Relaxed structures from a DFT study of these cases:
- bis(ethylcyclopentadienyl)ruthenium adsorbed on a full inhibitor layer of butylphosphonic acid (bound by BuPO3H2 → PC4H10O3* + ½ H2; 5.6 per nm²) on bare TiN(100)
- the reaction [C4H9O3P]H* + Ru(EtCp)2 → [C4H9O3P]Ru(EtCp)* + EtCpH (Ru(EtCp)2 = bis(ethylcyclopentadienyl)ruthenium) at a full inhibitor layer of butylphosphonic acid (bound by BuPO3H2 → PC4H10O3* + ½ H2; 5.6 per nm²) on bare TiN(100)
- the reaction Ru(EtCp)2 → C14H17Ru* + H* (by C-H scission, on the surface's metal atoms; Ru(EtCp)2 = bis(ethylcyclopentadienyl)ruthenium) at a full inhibitor layer of butylphosphonic acid (bound by BuPO3H2 → PC4H10O3* + ½ H2; 5.6 per nm²) on bare TiN(100)
- bis(ethylcyclopentadienyl)ruthenium adsorbed on a full inhibitor layer of butylphosphonic acid (bound by BuPO3H2 → PC4H10O3* + ½ H2; 5.6 per nm²), less one molecule per cell, on bare TiN(100)
- the reaction [C4H9O3P]H* + Ru(EtCp)2 → [C4H9O3P]Ru(EtCp)* + EtCpH (Ru(EtCp)2 = bis(ethylcyclopentadienyl)ruthenium) at a full inhibitor layer of butylphosphonic acid (bound by BuPO3H2 → PC4H10O3* + ½ H2; 5.6 per nm²), less one molecule per cell, on bare TiN(100)

They can include metastable forms and reference structures, such as a clean host or a free molecule. Learned potentials proposed many of the starting structures, and made any amorphous part.

A slab (C50H108N80O27P9RuTi80), relaxed in r2SCAN+rVV10 with the first 80 atoms held:
355
Lattice="13.3585 0 0 0 13.3585 0 0 0 35" pbc="T T F"
N 0 0 6
N 6.679 0 6
Ti 4.676 0.668 6
Ti 11.355 0.668 6
N 2.672 1.336 6
N 9.351 1.336 6
Ti 0.668 2.004 6
Ti 7.347 2.004 6
N 5.343 2.672 6
N 12.023 2.672 6
Ti 3.34 3.34 6
Ti 10.019 3.34 6
N 1.336 4.008 6
N 8.015 4.008 6
Ti 6.011 4.676 6
Ti 12.691 4.676 6
N 4.008 5.343 6
N 10.687 5.343 6
Ti 2.004 6.011 6
Ti 8.683 6.011 6
N 0 6.679 6
N 6.679 6.679 6
Ti 4.676 7.347 6
Ti 11.355 7.347 6
N 2.672 8.015 6
N 9.351 8.015 6
Ti 0.668 8.683 6
Ti 7.347 8.683 6
N 5.343 9.351 6
N 12.023 9.351 6
Ti 3.34 10.019 6
Ti 10.019 10.019 6
N 1.336 10.687 6
N 8.015 10.687 6
Ti 6.011 11.355 6
Ti 12.691 11.355 6
N 4.008 12.023 6
N 10.687 12.023 6
Ti 2.004 12.691 6
Ti 8.683 12.691 6
Ti 0 0 8.112
Ti 6.679 0 8.112
N 4.676 0.668 8.112
N 11.355 0.668 8.112
Ti 2.672 1.336 8.112
Ti 9.351 1.336 8.112
N 0.668 2.004 8.112
N 7.347 2.004 8.112
Ti 5.343 2.672 8.112
Ti 12.023 2.672 8.112
N 3.34 3.34 8.112
N 10.019 3.34 8.112
Ti 1.336 4.008 8.112
Ti 8.015 4.008 8.112
N 6.011 4.676 8.112
N 12.691 4.676 8.112
Ti 4.008 5.343 8.112
Ti 10.687 5.343 8.112
N 2.004 6.011 8.112
N 8.683 6.011 8.112
Ti 0 6.679 8.112
Ti 6.679 6.679 8.112
N 4.676 7.347 8.112
N 11.355 7.347 8.112
Ti 2.672 8.015 8.112
Ti 9.351 8.015 8.112
N 0.668 8.683 8.112
N 7.347 8.683 8.112
Ti 5.343 9.351 8.112
Ti 12.023 9.351 8.112
N 3.34 10.019 8.112
N 10.019 10.019 8.112
Ti 1.336 10.687 8.112
Ti 8.015 10.687 8.112
N 6.011 11.355 8.112
N 12.691 11.355 8.112
Ti 4.008 12.023 8.112
Ti 10.687 12.023 8.112
N 2.004 12.691 8.112
N 8.683 12.691 8.112
Ti 4.677 0.673 10.235
Ti 11.354 0.662 10.225
Ti 0.667 2.008 10.23
Ti 7.353 2.006 10.225
Ti 3.339 3.334 10.224
Ti 10.02 3.342 10.224
N 8.014 4.004 10.249
Ti 6.001 4.658 10.222
Ti 12.685 4.673 10.225
N 4.002 5.343 10.247
N 10.69 5.345 10.248
Ti 1.995 6.016 10.236
Ti 8.694 5.986 10.212
N 6.679 6.68 10.232
Ti 11.375 7.347 10.22
Ti 4.657 7.351 10.216
N 9.35 8.016 10.233
Ti 0.677 8.684 10.226
Ti 7.332 8.713 10.218
Ti 3.349 10.021 10.241
Ti 10.025 10.039 10.215
Ti 6.014 11.35 10.227
Ti 12.692 11.359 10.229
Ti 2.007 12.686 10.226
Ti 8.677 12.685 10.231
N 0.003 0.002 10.257
N 6.679 0 10.259
N 2.671 1.334 10.258
N 9.352 1.334 10.26
N 5.344 2.668 10.257
N 12.022 2.67 10.258
N 1.335 4.01 10.257
N 0.003 6.679 10.259
N 2.67 8.018 10.261
N 5.34 9.35 10.259
N 12.026 9.354 10.252
N 1.34 10.686 10.26
N 8.017 10.69 10.263
N 4.012 12.024 10.263
N 10.687 12.027 10.258
Ti 6.684 6.679 12.21
Ti 9.343 8.013 12.209
N 4.671 0.687 12.311
N 11.36 0.651 12.287
N 0.658 2.022 12.306
N 7.354 1.992 12.292
N 3.345 3.328 12.292
N 10.009 3.357 12.294
N 6.004 4.699 12.304
N 12.692 4.664 12.29
Ti 4.002 5.343 12.334
N 1.996 6.029 12.323
N 8.675 6.028 12.333
N 4.689 7.325 12.287
N 11.332 7.37 12.299
N 0.673 8.668 12.29
N 7.359 8.667 12.346
Ti 12.022 9.357 12.347
N 3.344 10.031 12.333
N 10.023 9.993 12.281
N 6.022 11.331 12.29
N 12.684 11.371 12.304
N 2.013 12.674 12.288
N 8.676 12.704 12.306
Ti 6.69 0.001 12.378
Ti 13.356 0.002 12.359
Ti 2.68 1.341 12.378
Ti 9.348 1.343 12.366
Ti 5.352 2.681 12.363
Ti 12.026 2.675 12.381
Ti 1.33 4.016 12.354
Ti 8.021 4.023 12.37
Ti 10.67 5.351 12.352
Ti 13.355 6.686 12.385
Ti 2.682 8.017 12.371
Ti 5.364 9.335 12.391
Ti 1.345 10.684 12.38
Ti 8.009 10.667 12.411
Ti 4.01 12.022 12.368
Ti 10.685 12.019 12.39
O 0.197 0.098 14.444
O 2.49 1.216 14.358
O 9.542 1.436 14.44
O 11.833 2.549 14.355
O 7.872 3.94 14.352
O 1.524 4.12 14.448
O 3.834 5.213 14.397
O 10.815 5.428 14.412
O 13.089 6.614 14.363
O 5.256 9.13 14.402
O 12.205 9.468 14.433
O 1.152 10.555 14.361
O 8.222 10.721 14.419
O 10.501 11.868 14.358
O 6.516 13.237 14.353
O 5.57 2.825 14.463
O 2.926 8.084 14.483
O 4.222 12.134 14.456
P 1.305 0.825 15.225
P 10.647 2.164 15.227
P 6.654 3.637 15.2
P 2.609 4.843 15.245
H 5.177 5.172 15.162
P 11.866 6.236 15.187
H 11.521 8.347 15.215
P 13.316 10.188 15.22
P 9.297 11.464 15.206
P 5.335 12.864 15.231
H 8.898 0.209 15.275
H 4.973 1.617 15.302
H 0.864 2.915 15.295
H 10.166 4.25 15.295
H 2.278 6.958 15.298
P 4.036 8.824 15.255
H 3.627 10.939 15.265
H 12.914 12.285 15.293
O 6.024 5.001 15.681
O 11.165 7.541 15.716
O 4.795 0.823 15.893
O 0.742 2.127 15.899
O 10.093 3.462 15.907
O 2.067 6.159 15.888
O 3.467 10.147 15.867
O 12.766 11.492 15.892
O 8.75 12.78 15.873
H 12.637 4.312 16.245
H 11.272 0.158 16.313
H 7.437 1.763 16.33
H 3.292 2.848 16.301
H 0.59 8.176 16.272
H 9.905 9.46 16.323
H 6.039 10.879 16.291
H 1.972 12.188 16.291
H 4.739 6.881 16.439
C 11.169 1.197 16.638
C 12.449 5.327 16.611
C 0.454 9.202 16.624
C 9.807 10.504 16.63
C 5.86 11.899 16.645
C 1.838 13.218 16.634
C 7.189 2.774 16.675
C 3.147 3.873 16.65
C 4.54 7.915 16.724
H 0.072 5.764 16.816
H 2.832 0.25 16.864
H 12.172 1.567 16.861
H 4.135 4.268 16.903
H 7.918 7.143 16.854
H 1.445 9.584 16.883
H 10.809 10.874 16.857
H 6.837 12.318 16.892
H 8.138 3.238 16.953
H 5.51 8.345 17
H 8.535 5.626 17.496
H 5.274 2.332 17.592
H 2.577 7.652 17.58
H 11.911 8.847 17.605
H 3.967 11.534 17.639
H 9.288 0.923 17.673
H 1.265 3.532 17.652
H 10.62 4.912 17.701
C 8.389 6.684 17.727
H 7.979 10.096 17.722
H 13.307 12.92 17.654
C 12.896 9.251 17.849
C 10.289 1.301 17.884
C 6.253 2.713 17.88
C 2.256 3.915 17.89
C 11.625 5.289 17.892
H 9.373 7.136 17.857
C 3.565 7.977 17.905
C 8.925 10.625 17.874
C 4.953 11.933 17.877
C 0.955 13.272 17.882
H 8.673 11.677 18.042
H 0.862 0.951 18.22
H 10.181 2.352 18.17
H 2.132 4.953 18.212
H 3.464 9.015 18.238
H 12.751 10.292 18.154
H 4.811 12.973 18.19
H 6.1 3.726 18.274
H 11.513 6.302 18.294
H 7.03 0.823 18.517
H 12.453 3.402 18.475
H 1.699 11.401 18.624
H 3.049 2.076 18.658
H 4.245 6.097 18.692
H 0.342 7.439 18.657
H 5.756 10.113 18.694
H 11.03 12.835 18.737
H 6.544 6.389 18.768
C 12.311 4.396 18.918
C 10.886 0.519 19.047
C 6.836 1.808 18.961
C 2.856 3.092 19.024
C 7.51 6.855 18.966
C 0.142 8.462 19
H 9.861 9.032 18.981
C 5.551 11.138 19.032
C 1.54 12.42 19.002
H 13.315 4.784 19.115
C 4.004 7.099 19.072
H 7.316 7.92 19.132
C 9.628 10.094 19.117
H 1.118 8.892 19.246
H 10.594 10.601 19.216
H 11.886 0.909 19.267
H 7.814 2.195 19.266
H 3.835 3.506 19.29
H 6.523 11.566 19.295
H 2.532 12.801 19.262
H 4.933 7.489 19.499
H 2.021 6.569 19.782
H 4.98 1.201 19.913
H 1.005 2.581 20.036
H 10.522 3.94 20.049
H 11.679 7.923 20.048
H 3.698 10.625 20.045
H 13.039 11.956 20.02
H 9.028 0.179 20.109
C 5.944 1.639 20.184
H 7.133 4.228 20.22
C 11.545 4.283 20.22
C 8.077 6.249 20.213
C 2.956 6.978 20.168
C 12.633 8.416 20.248
C 0.666 12.371 20.247
C 10.029 0.572 20.303
C 1.976 3.028 20.264
C 4.661 11.093 20.266
H 7.898 9.708 20.372
C 8.821 10.291 20.391
H 8.55 11.341 20.525
H 2.728 7.95 20.614
H 12.416 9.422 20.617
H 4.458 12.098 20.646
H 0.514 0.012 20.662
H 9.915 1.6 20.656
H 5.74 2.594 20.675
H 1.788 4.026 20.669
C 7.817 4.922 20.682
H 11.475 5.252 20.715
H 6.412 0.983 20.922
H 12.024 3.585 20.913
H 2.444 2.431 21.049
H 3.3 6.322 20.967
H 9.454 7.815 21.026
H 1.119 11.752 21.025
C 9.04 6.823 21.105
H 13.128 7.865 21.051
H 5.131 10.524 21.072
H 10.469 13.344 21.113
H 9.384 9.986 21.276
C 8.614 4.675 21.841
H 4.919 8.013 21.753
C 9.372 5.857 22.105
Ru 7.271 6.317 22.279
H 8.646 3.758 22.409
H 6.933 9.841 22.377
H 4.485 5.441 22.506
C 5.436 7.478 22.536
H 10.084 5.989 22.905
C 5.199 6.126 22.936
C 6.457 8.028 23.376
C 6.921 9.447 23.395
H 7.953 9.487 23.755
H 4.997 10.313 23.909
C 6.07 5.834 24.028
C 6.842 7.003 24.298
C 6.026 10.325 24.274
H 6.374 11.359 24.278
H 6.133 4.894 24.554
H 7.592 7.107 25.069
H 6.017 9.963 25.303
